Relaxed structures: In0.0625Ga0.9375As0.9375P0.0625/In0.0625Al0.8125Ga0.125As on GaAs(001)

Each layer is strained to the substrate's lattice, and an alloy is one quasirandom cell.

Bulk In0.0625Al0.8125Ga0.125As, strained in its (001) plane (13 Al, 16 As, 2 Ga and 1 In atoms), relaxed in r2SCAN+rVV10:
32
Lattice="7.9917 0 0 0 7.9917 0 0 0 11.4546" pbc="T T T"
In 0.001 -0.001 0.715
Al -0.001 3.998 0.716
Al 3.995 3.997 0.717
Al 3.996 7.989 0.717
As 1.995 3.995 2.148
As 5.994 3.994 2.149
As 2.096 0 2.233
As 5.899 0.003 2.232
Al 2.011 2.014 3.604
Al 5.981 2.014 3.608
Al 2.011 5.978 3.599
Ga 5.981 5.98 3.607
As 0 2.002 5.012
As 3.995 2.009 5.034
As 0.003 5.99 5.013
As 3.991 5.982 5.035
Al 3.997 0 6.441
Ga 7.99 0 6.442
Al 3.997 3.995 6.442
Al 7.989 3.995 6.445
As 2.002 -0.001 7.874
As 5.99 0 7.875
As 2.009 3.997 7.851
As 5.982 3.995 7.853
Al 2.014 2.012 9.282
Al 5.979 2.011 9.283
Al 2.014 5.981 9.282
Al 5.978 5.98 9.282
As 3.997 1.996 10.74
As 0 2.096 10.653
As 0 5.897 10.652
As 3.996 5.995 10.738

A superlattice of the two layers (19 Al, 46 As, 25 Ga, 4 In and 2 P atoms), relaxed in r2SCAN:
96
Lattice="7.9917 0 0 0 7.9917 0 0 0 34.2174" pbc="T T T"
Ga 3.997 0.012 0.741
In 7.99 0.001 0.687
Ga 7.989 3.996 0.708
Ga 3.997 3.984 0.78
As 2.069 0.011 2.224
As 5.921 0.012 2.226
As 1.976 3.989 2.163
As 6.015 3.988 2.165
Ga 1.96 2.012 3.62
Ga 6.031 2.012 3.622
Ga 2.004 5.984 3.582
Ga 5.988 5.984 3.582
P 0 1.999 4.984
As 3.995 2.011 4.993
As 0 5.998 4.983
As 3.996 5.984 4.994
Ga 0 0.048 6.358
Ga 3.996 0.004 6.393
Ga 0 3.952 6.357
Ga 3.996 3.995 6.391
As 1.989 0.009 7.794
As 6.003 0.009 7.794
As 2.003 3.99 7.778
As 5.989 3.99 7.778
Ga 2.011 2.009 9.203
Ga 5.981 2.009 9.203
Ga 2.004 5.985 9.192
Ga 5.989 5.985 9.192
As 3.996 1.986 10.639
As 0 2.083 10.574
As 0.001 5.911 10.572
As 3.996 6.009 10.638
Ga 3.996 3.991 12.035
In 0.001 0 12.093
Ga 3.996 0.009 12.095
Ga 0.001 3.998 12.067
As 2.017 3.992 13.468
As 5.976 3.992 13.468
As 2.089 0.011 13.607
As 5.904 0.011 13.606
Ga 2.039 5.956 14.928
Ga 5.953 5.956 14.928
Ga 1.996 2.045 14.962
Ga 5.998 2.044 14.961
P 0 2.102 16.261
As 0.001 5.895 16.266
As 3.999 2.025 16.401
As 3.996 5.968 16.404
In 0.001 0.042 17.729
Al 7.991 3.952 17.736
Al 3.996 0.001 17.789
Al 3.995 3.994 17.837
As 1.97 3.984 19.209
As 6.019 3.982 19.209
As 2.079 0.004 19.278
As 5.915 0.008 19.276
Al 1.996 5.978 20.64
Ga 5.997 5.98 20.647
Al 2.006 2.008 20.66
Al 5.986 2.009 20.664
As 0.001 1.998 22.067
As 3.996 2.007 22.079
As 0.004 5.989 22.066
As 3.992 5.98 22.061
Al 3.998 3.998 23.479
Al 7.99 3.993 23.491
Al 3.997 7.986 23.475
Ga 7.991 7.989 23.487
As 2.011 3.997 24.891
As 5.982 3.995 24.893
As 2.003 7.988 24.906
As 5.99 7.988 24.907
Al 2.012 2.005 26.312
Al 5.982 2.004 26.313
Al 2.01 5.984 26.314
Al 5.982 5.984 26.315
As 0.001 2.087 27.69
As 0.001 5.902 27.689
As 3.997 1.981 27.756
As 3.996 6.006 27.754
Al 0 3.997 29.197
Al 3.995 3.995 29.15
In 0.001 7.988 29.222
Al 3.996 7.987 29.205
As 2.024 3.995 30.592
As 5.966 3.988 30.591
As 2.106 7.99 30.735
As 5.889 7.988 30.733
Al 2.037 2.039 32.069
Al 5.954 2.035 32.073
Ga 5.943 5.945 32.078
Al 2.037 5.95 32.071
As 0 2.101 33.4
As 7.99 5.893 33.404
As 3.995 2.021 33.542
As 3.987 5.97 33.564
